Relaxed structures: Rb2TeO2F4

Films of Rb2TeO2F4 with (101) faces were cut to different thicknesses. Each has the bulk's composition, and bare surfaces. Indices refer to the conventional cell of the ordered crystal (I4/m). The in-plane lattice was held at the bulk's, and all atoms relaxed.

Rb2TeO2F4 (I4/m), relaxed in HSE06:
{"group": "I4/m", "cell": {"a": 6.033, "c": 10.025}, "sites": [["F", "8h", 0.1563, 0.2804, 0], ["O", "4e", 0, 0, 0.1796], ["Rb", "4d", 0, 0.5, 0.25], ["Te", "2a", 0, 0, 0]]}

Rb2TeO2F4 (I4/m), relaxed in r2SCAN+D4:
{"group": "I4/m", "cell": {"a": 5.885, "c": 9.685}, "sites": [["F", "8h", 0.1893, 0.2709, 0], ["O", "4e", 0, 0, 0.1865], ["Rb", "4d", 0, 0.5, 0.25], ["Te", "2a", 0, 0, 0]]}

The (101) surface of Rb2TeO2F4 (I4/m), 5.1 Å film, relaxed in HSE06:
9
Lattice="6.5731 0.0133 0 -2.7662 5.3452 0 0 0 15.8859" pbc="T T F"
F 1.702 2.007 6.441
Rb 3.27 5.066 6.729
F 0.409 5.097 7.056
O 4.242 2.19 7.208
Te 2.78 1.439 7.943
O 1.318 0.688 8.678
F 2.384 3.125 8.83
Rb -0.477 3.156 9.157
F 3.858 0.87 9.445

The (101) surface of Rb2TeO2F4 (I4/m), 5.1 Å film, relaxed in PBEsol:
9
Lattice="6.4775 0 0 -2.7367 5.2882 0 0 0 15.8859" pbc="T T F"
F 1.597 2.017 6.471
Rb 3.2 5.004 6.758
F 0.358 5.004 7.017
O 4.193 2.173 7.161
Te 2.737 1.416 7.943
O 1.28 0.66 8.725
F 2.379 3.117 8.869
Rb -0.463 3.117 9.128
F 3.876 0.816 9.415

The (101) surface of Rb2TeO2F4 (I4/m), 5.1 Å film, relaxed in r2SCAN:
9
Lattice="6.4663 0.0069 0 -2.7262 5.268 0 0 0 15.8859" pbc="T T F"
F 1.588 2.042 6.504
Rb 3.204 4.99 6.733
F 0.325 4.996 7.007
O 4.18 2.152 7.149
Te 2.733 1.415 7.943
O 1.287 0.677 8.736
F 2.416 3.101 8.879
Rb -0.464 3.107 9.153
F 3.879 0.787 9.382

The (101) surface of Rb2TeO2F4 (I4/m), 5.1 Å film, relaxed in r2SCAN+D4:
9
Lattice="6.3844 -0.009 0 -2.7046 5.2262 0 0 0 15.8859" pbc="T T F"
F 1.533 2.099 6.553
Rb 3.147 4.929 6.711
F 0.241 4.957 6.951
O 4.139 2.12 7.136
Te 2.695 1.395 7.943
O 1.251 0.67 8.75
F 2.445 3.059 8.935
Rb -0.461 3.087 9.175
F 3.858 0.691 9.333

The (101) surface of Rb2TeO2F4 (I4/m), 10.2 Å film, relaxed in HSE06:
18
Lattice="6.5731 0.0133 0 -2.7662 5.3452 0 0 0 20.9809" pbc="T T F"
F 1.644 1.893 6.401
Rb 3.316 5.11 6.728
F 0.423 5.079 7.043
O 4.225 2.197 7.07
Te 2.805 1.443 7.871
O 1.409 0.705 8.743
F 2.4 3.146 8.72
Rb -0.493 3.138 9.231
F 3.95 0.952 9.366
F 4.389 3.364 11.614
Rb 2.259 1.165 11.75
O 0.358 3.598 12.238
F 5.94 1.17 12.261
Te -1.038 2.859 13.11
O 4.114 2.119 13.911
F -1.422 4.569 13.938
Rb 2.258 4.551 14.252
F 0.123 2.41 14.58

The (101) surface of Rb2TeO2F4 (I4/m), 10.2 Å film, relaxed in PBEsol:
18
Lattice="6.4775 0 0 -2.7367 5.2882 0 0 0 20.9809" pbc="T T F"
F 1.534 1.9 6.465
Rb 3.226 5.037 6.802
O 4.162 2.174 7.08
F 0.356 4.979 7.051
Te 2.742 1.415 7.913
O 1.348 0.673 8.821
F 2.371 3.13 8.806
Rb -0.498 3.098 9.252
F 3.935 0.887 9.389
F 4.275 3.362 11.592
Rb 2.231 1.151 11.729
F 5.839 1.119 12.175
O 0.385 3.576 12.16
Te -1.01 2.833 13.067
O 4.047 2.075 13.901
F -1.361 4.558 13.93
Rb 2.247 4.5 14.179
F 0.199 2.348 14.516

The (101) surface of Rb2TeO2F4 (I4/m), 10.2 Å film, relaxed in r2SCAN:
18
Lattice="6.4663 0.0069 0 -2.7262 5.268 0 0 0 20.9809" pbc="T T F"
F 1.533 1.972 6.538
Rb 3.233 5.009 6.804
F 0.321 4.978 7.03
O 4.161 2.152 7.092
Te 2.751 1.409 7.934
O 1.362 0.675 8.836
F 2.441 3.092 8.876
Rb -0.481 3.079 9.259
F 3.949 0.823 9.363
F 4.251 3.421 11.618
Rb 2.214 1.158 11.722
F 5.759 1.151 12.105
O 0.372 3.562 12.145
Te -1.017 2.828 13.047
O 4.039 2.092 13.889
F -1.313 4.527 13.951
Rb 2.241 4.503 14.176
F 0.201 2.264 14.442

The (101) surface of Rb2TeO2F4 (I4/m), 10.2 Å film, relaxed in r2SCAN+D4:
18
Lattice="6.3844 -0.009 0 -2.7046 5.2262 0 0 0 20.9809" pbc="T T F"
F 1.494 2.017 6.583
Rb 3.18 4.934 6.786
F 0.25 4.924 6.995
O 4.129 2.108 7.094
Te 2.716 1.38 7.944
O 1.322 0.66 8.846
F 2.466 3.046 8.932
F 3.918 0.732 9.34
Rb -0.477 3.05 9.274
F 4.168 3.453 11.641
Rb 2.179 1.144 11.707
F 5.62 1.139 12.049
O 0.379 3.533 12.135
Te -1.015 2.813 13.037
O 3.957 2.076 13.887
F -1.253 4.496 13.986
Rb 2.201 4.476 14.195
F 0.208 2.177 14.398

The (101) surface of Rb2TeO2F4 (I4/m), 15.3 Å film, relaxed in HSE06:
27
Lattice="6.5731 0.0133 0 -2.7662 5.3452 0 0 0 26.0759" pbc="T T F"
F 1.637 1.891 6.353
Rb 3.31 5.112 6.679
O 4.22 2.195 7.017
F 0.417 5.078 6.998
Te 2.8 1.444 7.823
O 1.405 0.707 8.698
F 2.397 3.15 8.667
Rb -0.494 3.139 9.169
F 3.947 0.958 9.319
F 4.356 3.321 11.586
Rb 2.278 1.178 11.725
O 0.36 3.573 12.116
F 5.904 1.154 12.225
Te -1.013 2.864 13.038
F -1.358 4.588 13.851
O 4.186 2.168 13.96
Rb 2.268 4.563 14.351
F 0.19 2.421 14.49
F 0.6 4.783 16.757
Rb 5.04 2.602 16.907
F 2.149 2.592 17.409
O 3.142 5.034 17.378
Te 1.747 4.297 18.253
F 4.13 0.663 19.078
O 0.327 3.547 19.059
Rb 1.236 0.629 19.397
F 2.91 3.85 19.723

The (101) surface of Rb2TeO2F4 (I4/m), 15.3 Å film, relaxed in PBEsol:
27
Lattice="6.4775 0 0 -2.7367 5.2882 0 0 0 26.0759" pbc="T T F"
F 1.532 1.902 6.466
Rb 3.225 5.035 6.8
O 4.162 2.169 7.078
F 0.353 4.977 7.05
Te 2.741 1.414 7.914
O 1.346 0.673 8.821
F 2.374 3.13 8.804
Rb -0.496 3.097 9.234
F 3.932 0.886 9.39
F 4.244 3.323 11.593
Rb 2.237 1.156 11.749
O 0.38 3.551 12.105
F 5.792 1.101 12.179
Te -1.004 2.832 13.038
F -1.323 4.564 13.897
O 4.089 2.114 13.971
Rb 2.232 4.509 14.327
F 0.225 2.342 14.483
F 0.537 4.779 16.686
Rb 4.965 2.568 16.841
F 2.095 2.535 17.272
O 3.123 4.992 17.255
Te 1.728 4.251 18.162
F 4.116 0.688 19.026
O 0.307 3.496 18.998
Rb 1.244 0.63 19.276
F 2.937 3.763 19.61

The (101) surface of Rb2TeO2F4 (I4/m), 15.3 Å film, relaxed in r2SCAN:
27
Lattice="6.4663 0.0069 0 -2.7262 5.268 0 0 0 26.0759" pbc="T T F"
F 1.524 1.976 6.563
Rb 3.231 5.01 6.823
F 0.315 4.98 7.042
O 4.156 2.153 7.099
Te 2.751 1.41 7.951
O 1.368 0.675 8.86
F 2.447 3.094 8.893
Rb -0.474 3.079 9.254
F 3.958 0.823 9.372
F 4.241 3.369 11.627
Rb 2.238 1.156 11.757
F 5.749 1.126 12.14
O 0.379 3.537 12.114
Te -1 2.822 13.038
F -1.282 4.525 13.936
O 4.088 2.114 13.962
Rb 2.229 4.495 14.319
F 0.227 2.283 14.449
F 0.509 4.828 16.704
Rb 4.941 2.572 16.822
F 2.021 2.558 17.183
O 3.1 4.976 17.216
Te 1.716 4.241 18.125
F 4.152 0.671 19.034
O 0.311 3.498 18.977
Rb 1.236 0.641 19.252
F 2.943 3.676 19.513

The (101) surface of Rb2TeO2F4 (I4/m), 15.3 Å film, relaxed in r2SCAN+D4:
27
Lattice="6.3844 -0.009 0 -2.7046 5.2262 0 0 0 26.0759" pbc="T T F"
F 1.505 2.012 6.615
Rb 3.199 4.939 6.814
F 0.269 4.925 7.029
O 4.142 2.111 7.116
Te 2.734 1.384 7.974
O 1.345 0.663 8.883
F 2.482 3.054 8.953
Rb -0.454 3.051 9.282
F 3.942 0.745 9.369
F 4.168 3.386 11.649
Rb 2.209 1.133 11.754
F 5.63 1.103 12.101
O 0.392 3.506 12.12
Te -0.994 2.799 13.038
O 4.005 2.083 13.956
F -1.234 4.486 13.975
Rb 2.188 4.455 14.322
F 0.229 2.202 14.427
F 0.455 4.843 16.707
Rb 4.851 2.538 16.794
F 1.915 2.534 17.123
O 3.052 4.925 17.193
Te 1.663 4.204 18.101
F 4.128 0.663 19.047
O 0.255 3.477 18.96
Rb 1.198 0.649 19.262
F 2.892 3.577 19.461

The (101) surface of Rb2TeO2F4 (I4/m), 20.4 Å film, relaxed in HSE06:
36
Lattice="6.5731 0.0133 0 -2.7662 5.3452 0 0 0 31.171" pbc="T T F"
F 1.631 1.893 6.333
Rb 3.307 5.109 6.654
O 4.216 2.192 6.991
F 0.412 5.076 6.971
Te 2.797 1.442 7.799
F 2.398 3.146 8.647
O 1.403 0.704 8.675
Rb -0.496 3.136 9.144
F 3.947 0.954 9.292
F 4.351 3.333 11.56
Rb 2.278 1.18 11.696
O 0.36 3.576 12.076
F 5.899 1.158 12.18
Te -1.011 2.867 13.004
F -1.347 4.589 13.823
O 4.192 2.169 13.929
Rb 2.275 4.566 14.294
F 0.199 2.416 14.447
F 0.554 4.751 16.724
Rb 5.052 2.613 16.877
O 3.135 5.011 17.242
F 2.1 2.578 17.348
Te 1.764 4.3 18.167
F 4.194 0.676 18.991
O 0.394 3.591 19.095
Rb 1.241 0.642 19.475
F 2.975 3.847 19.611
F -0.428 0.868 21.879
Rb 1.249 4.031 22.027
O 2.116 1.117 22.496
F -1.644 4.02 22.524
Te 0.722 0.38 23.372
F 0.341 2.09 24.2
O 3.111 4.987 24.179
Rb 4.019 2.071 24.517
F -0.877 5.274 24.838

The (101) surface of Rb2TeO2F4 (I4/m), 20.4 Å film, relaxed in PBEsol:
36
Lattice="6.4775 0 0 -2.7367 5.2882 0 0 0 31.171" pbc="T T F"
F 1.533 1.898 6.462
Rb 3.224 5.032 6.797
F 0.352 4.973 7.05
O 4.162 2.165 7.077
Te 2.74 1.411 7.912
O 1.343 0.672 8.818
F 2.371 3.128 8.8
Rb -0.5 3.095 9.235
F 3.928 0.884 9.39
F 4.234 3.323 11.595
Rb 2.229 1.156 11.746
O 0.372 3.55 12.1
F 5.783 1.102 12.178
Te -1.011 2.834 13.038
F -1.328 4.567 13.893
O 4.084 2.116 13.975
Rb 2.229 4.509 14.309
F 0.221 2.346 14.481
F 0.507 4.735 16.69
Rb 4.976 2.572 16.862
O 3.121 4.965 17.196
F 2.056 2.514 17.278
Te 1.739 4.247 18.133
F 4.159 0.691 18.993
O 0.356 3.531 19.071
Rb 1.235 0.637 19.425
F 2.971 3.758 19.576
F -0.464 0.909 21.781
Rb 1.228 3.986 21.936
O 2.122 1.121 22.353
F -1.643 3.953 22.371
Te 0.725 0.382 23.259
F 0.376 2.108 24.121
O 3.044 4.916 24.094
Rb 3.981 2.049 24.374
F -0.805 5.183 24.709

The (101) surface of Rb2TeO2F4 (I4/m), 20.4 Å film, relaxed in r2SCAN:
36
Lattice="6.4663 0.0069 0 -2.7262 5.268 0 0 0 31.171" pbc="T T F"
F 1.519 1.971 6.564
Rb 3.226 5.009 6.826
F 0.311 4.978 7.045
O 4.15 2.151 7.102
Te 2.745 1.408 7.953
O 1.362 0.674 8.862
F 2.44 3.092 8.895
Rb -0.48 3.077 9.26
F 3.952 0.823 9.375
F 4.238 3.368 11.64
Rb 2.24 1.158 11.762
O 0.379 3.538 12.119
F 5.749 1.128 12.151
Te -0.997 2.825 13.049
F -1.277 4.531 13.941
O 4.094 2.117 13.978
Rb 2.236 4.497 14.314
F 0.234 2.289 14.457
F 0.5 4.77 16.714
Rb 4.965 2.569 16.857
F 2.012 2.528 17.23
O 3.106 4.949 17.192
Te 1.731 4.234 18.122
F 4.178 0.67 19.02
O 0.356 3.521 19.052
Rb 1.221 0.633 19.409
F 2.962 3.698 19.531
F -0.492 0.968 21.796
Rb 1.215 3.981 21.911
O 2.099 1.117 22.309
F -1.706 3.966 22.276
Te 0.715 0.383 23.218
F 0.424 2.081 24.126
O 3.05 4.915 24.069
Rb 3.975 2.057 24.345
F -0.784 5.088 24.607

The (101) surface of Rb2TeO2F4 (I4/m), 20.4 Å film, relaxed in r2SCAN+D4:
36
Lattice="6.3844 -0.009 0 -2.7046 5.2262 0 0 0 31.171" pbc="T T F"
F 1.498 2.02 6.652
Rb 3.194 4.94 6.848
O 4.137 2.114 7.145
F 0.261 4.929 7.052
Te 2.731 1.385 8.005
O 1.344 0.662 8.915
F 2.485 3.051 8.991
Rb -0.456 3.051 9.312
F 3.943 0.739 9.393
F 4.175 3.394 11.689
Rb 2.221 1.138 11.783
F 5.639 1.109 12.126
O 0.403 3.509 12.143
Te -0.978 2.803 13.07
O 4.026 2.086 13.994
F -1.212 4.49 14.006
Rb 2.211 4.456 14.329
F 0.252 2.204 14.45
F 0.456 4.788 16.721
Rb 4.881 2.527 16.842
F 1.92 2.502 17.165
O 3.067 4.897 17.177
Te 1.686 4.189 18.101
F 4.158 0.648 19.045
O 0.305 3.484 19.027
Rb 1.192 0.628 19.388
F 2.917 3.589 19.482
F -0.53 1.027 21.778
Rb 1.164 3.941 21.859
F -1.777 3.941 22.18
O 2.068 1.104 22.256
Te 0.681 0.381 23.166
O 2.955 4.87 24.026
F 0.447 2.063 24.118
Rb 3.898 2.043 24.323
F -0.79 4.972 24.519
